Relaxed structures: R-3m Ba2PCl(0001) on P63/mmc BaNiO3(10-10)

4 cells of Ba2PCl(0001) on 3 of BaNiO3(10-10), with [2-1-10] along [0001]; the film is strained by +4.7% and +2.6% in the plane and −2.9% along its normal. The learned potential PET-MAD placed the film on the substrate, for up to three pairs of terminations. DFT then relaxed up to 6 Å on each side of the interface, with the rest of the substrate held and the rest of the film rigid, and the same atoms of each slab alone.

The interface (54 Ba, 12 Cl, 30 Ni, 90 O and 12 P atoms), relaxed in r2SCAN+rVV10:
198
Lattice="4.7635 0 0 0 16.8467 0 0 0 60.48" pbc="T T F"
O 3.574 0.001 7.834
Ba 3.57 2.812 7.843
O 3.574 5.616 7.834
Ba 3.57 8.428 7.843
O 3.574 11.232 7.834
Ba 3.57 14.043 7.843
O 1.194 1.274 8.564
O 1.194 4.341 8.565
O 1.194 6.89 8.564
O 1.194 9.957 8.565
O 1.194 12.506 8.564
O 1.194 15.572 8.565
Ni 0.009 0.002 9.245
Ni 2.378 0.001 9.246
Ni 0.009 5.617 9.245
Ni 2.378 5.617 9.246
Ni 0.009 11.233 9.245
Ni 2.378 11.232 9.246
O 3.577 1.259 9.977
O 3.576 4.358 9.976
O 3.577 6.875 9.977
O 3.576 9.973 9.976
O 3.577 12.49 9.977
O 3.576 15.589 9.976
O 1.195 0.002 10.714
O 1.195 5.618 10.714
O 1.195 11.233 10.714
Ba 1.188 2.808 10.954
Ba 1.188 8.423 10.954
Ba 1.188 14.039 10.954
Ba 3.573 0 12.55
Ba 3.573 5.616 12.55
Ba 3.573 11.231 12.55
O 3.573 2.808 12.729
O 3.573 8.423 12.729
O 3.573 14.039 12.729
O 1.191 1.559 13.45
O 1.191 4.057 13.45
O 1.191 7.175 13.45
O 1.191 9.672 13.45
O 1.191 12.79 13.45
O 1.191 15.288 13.45
Ni 0 2.808 14.171
Ni 2.382 2.808 14.171
Ni 0 8.423 14.171
Ni 2.382 8.423 14.171
Ni 0 14.039 14.171
Ni 2.382 14.039 14.171
O 3.573 1.559 14.892
O 3.573 4.057 14.892
O 3.573 7.175 14.892
O 3.573 9.672 14.892
O 3.573 12.79 14.892
O 3.573 15.288 14.892
O 1.191 2.808 15.613
O 1.191 8.423 15.613
O 1.191 14.039 15.613
Ba 1.191 0 15.792
Ba 1.191 5.616 15.792
Ba 1.191 11.231 15.792
Ba 3.573 2.808 17.413
Ba 3.573 8.423 17.413
Ba 3.573 14.039 17.413
O 3.573 0 17.592
O 3.573 5.616 17.592
O 3.573 11.231 17.592
O 1.191 1.249 18.313
O 1.191 4.367 18.313
O 1.191 6.864 18.313
O 1.191 9.982 18.313
O 1.191 12.48 18.313
O 1.191 15.598 18.313
Ni 0 0 19.034
Ni 2.382 0 19.034
Ni 0 5.616 19.034
Ni 2.382 5.616 19.034
Ni 0 11.231 19.034
Ni 2.382 11.231 19.034
O 3.573 1.249 19.755
O 3.573 4.367 19.755
O 3.573 6.864 19.755
O 3.573 9.982 19.755
O 3.573 12.48 19.755
O 3.573 15.598 19.755
O 1.191 0 20.476
O 1.191 5.616 20.476
O 1.191 11.231 20.476
Ba 1.191 2.808 20.655
Ba 1.191 8.423 20.655
Ba 1.191 14.039 20.655
Ba 3.573 0 22.276
Ba 3.573 5.616 22.276
Ba 3.573 11.231 22.276
O 3.573 2.808 22.456
O 3.573 8.423 22.456
O 3.573 14.039 22.456
O 1.191 1.559 23.177
O 1.191 4.057 23.177
O 1.191 7.175 23.177
O 1.191 9.672 23.177
O 1.191 12.79 23.177
O 1.191 15.288 23.177
Ni 0 2.808 23.898
Ni 2.382 2.808 23.898
Ni 0 8.423 23.898
Ni 2.382 8.423 23.898
Ni 0 14.039 23.898
Ni 2.382 14.039 23.898
O 3.573 1.559 24.619
O 3.573 4.057 24.619
O 3.573 7.175 24.619
O 3.573 9.672 24.619
O 3.573 12.79 24.619
O 3.573 15.288 24.619
O 1.191 2.808 25.34
O 1.191 8.423 25.34
O 1.191 14.039 25.34
Ba 1.201 0.003 25.497
Ba 1.198 5.605 25.539
Ba 1.193 11.239 25.537
Ba 3.591 2.802 27.098
Ba 3.577 8.417 27.107
Ba 3.576 14.036 27.093
O 3.615 0.033 27.271
O 3.611 5.573 27.415
O 3.571 11.265 27.38
O 1.235 1.275 28.015
O 1.234 15.612 27.982
O 1.229 4.322 28.113
O 1.23 6.813 28.095
O 1.189 10.009 28.057
O 1.189 12.497 28.102
Ni 0.035 0.006 28.714
Ni 2.433 0.005 28.716
Ni 2.386 11.246 28.832
Ni 4.755 11.246 28.832
Ni 0.034 5.555 28.859
Ni 2.422 5.556 28.859
O 3.618 15.587 29.338
O 3.616 1.257 29.442
O 3.571 9.983 29.487
O 3.609 4.261 29.611
O 3.61 6.785 29.591
O 3.571 12.486 29.596
Ba 1.194 8.436 30.113
Ba 1.22 2.719 30.171
Ba 1.186 14.062 30.178
O 1.232 16.83 30.154
O 1.229 5.55 30.342
O 1.189 11.228 30.289
Cl 3.572 8.512 32.111
Ba 3.579 5.377 32.152
Cl 3.561 14.887 32.191
Ba 3.566 11.871 32.671
Ba 1.177 16.737 32.756
Ba 1.189 8.723 33.949
P 3.56 1.433 34.233
P 1.181 13.44 34.339
P 1.19 5.744 34.5
P 3.57 9.887 35.436
Ba 3.562 15.143 35.604
Ba 1.181 2.821 35.805
Ba 3.57 6.839 36.462
Ba 1.187 11.387 36.678
Cl 1.187 0.014 38.224
Cl 3.568 4.226 38.224
Cl 1.187 8.437 38.224
Cl 3.568 12.649 38.224
Ba 3.569 1.414 40.208
Ba 1.187 5.626 40.208
Ba 3.569 9.838 40.208
Ba 1.187 14.049 40.208
P 1.187 2.822 41.84
P 3.568 7.033 41.84
P 1.187 11.245 41.84
P 3.568 15.457 41.84
Ba 1.187 0.017 43.47
Ba 3.569 4.229 43.47
Ba 1.187 8.441 43.47
Ba 3.569 12.652 43.47
Cl 3.568 1.418 45.453
Cl 1.187 5.629 45.453
Cl 3.568 9.841 45.453
Cl 1.187 14.053 45.453
Ba 1.186 2.745 47.476
Ba 3.566 7.09 47.525
Ba 1.186 11.168 47.476
Ba 3.566 15.514 47.525
P 3.565 4.235 49.032
P 3.565 12.659 49.032
P 1.185 0.001 49.193
P 1.185 8.424 49.193
Ba 1.184 5.485 50.67
Ba 1.184 13.908 50.67
Ba 3.568 1.598 50.839
Ba 3.568 10.021 50.839
Cl 1.188 2.937 52.459
Cl 1.188 11.36 52.459

The strained slab of R-3m Ba2PCl(0001) alone (24 Ba, 12 Cl and 12 P atoms), relaxed in r2SCAN+rVV10:
48
Lattice="4.7635 0 0 0 16.8467 0 0 0 34.56" pbc="T T F"
Cl 3.568 6.926 6.729
Cl 3.567 15.352 6.73
Ba 1.185 8.265 8.322
Ba 1.184 16.689 8.323
Ba 3.566 4.379 8.504
Ba 3.566 12.803 8.504
P 3.566 1.442 9.968
P 3.567 9.865 9.966
P 1.185 5.629 10.138
P 1.184 14.052 10.138
Ba 1.184 2.785 11.653
Ba 3.566 7.112 11.709
Ba 1.183 11.208 11.652
Ba 3.565 15.535 11.709
Cl 1.185 0.031 13.667
Cl 3.567 4.243 13.667
Cl 1.185 8.455 13.667
Cl 3.567 12.666 13.667
Ba 3.567 1.432 15.651
Ba 1.185 5.643 15.651
Ba 3.567 9.855 15.651
Ba 1.185 14.067 15.651
P 1.185 2.839 17.283
P 3.567 7.051 17.283
P 1.185 11.262 17.283
P 3.567 15.474 17.283
Ba 1.185 0.035 18.913
Ba 3.567 4.247 18.913
Ba 1.185 8.458 18.913
Ba 3.567 12.67 18.913
Cl 3.567 1.435 20.896
Cl 1.185 5.647 20.896
Cl 3.567 9.858 20.896
Cl 1.185 14.07 20.896
Ba 1.184 2.763 22.919
Ba 1.184 11.186 22.919
Ba 3.564 7.108 22.967
Ba 3.564 15.531 22.967
P 3.563 4.253 24.475
P 3.563 12.676 24.475
P 1.183 0.018 24.636
P 1.183 8.442 24.636
Ba 1.182 5.502 26.113
Ba 1.182 13.925 26.113
Ba 3.566 1.615 26.282
Ba 3.566 10.038 26.282
Cl 1.186 2.954 27.902
Cl 1.186 11.377 27.902
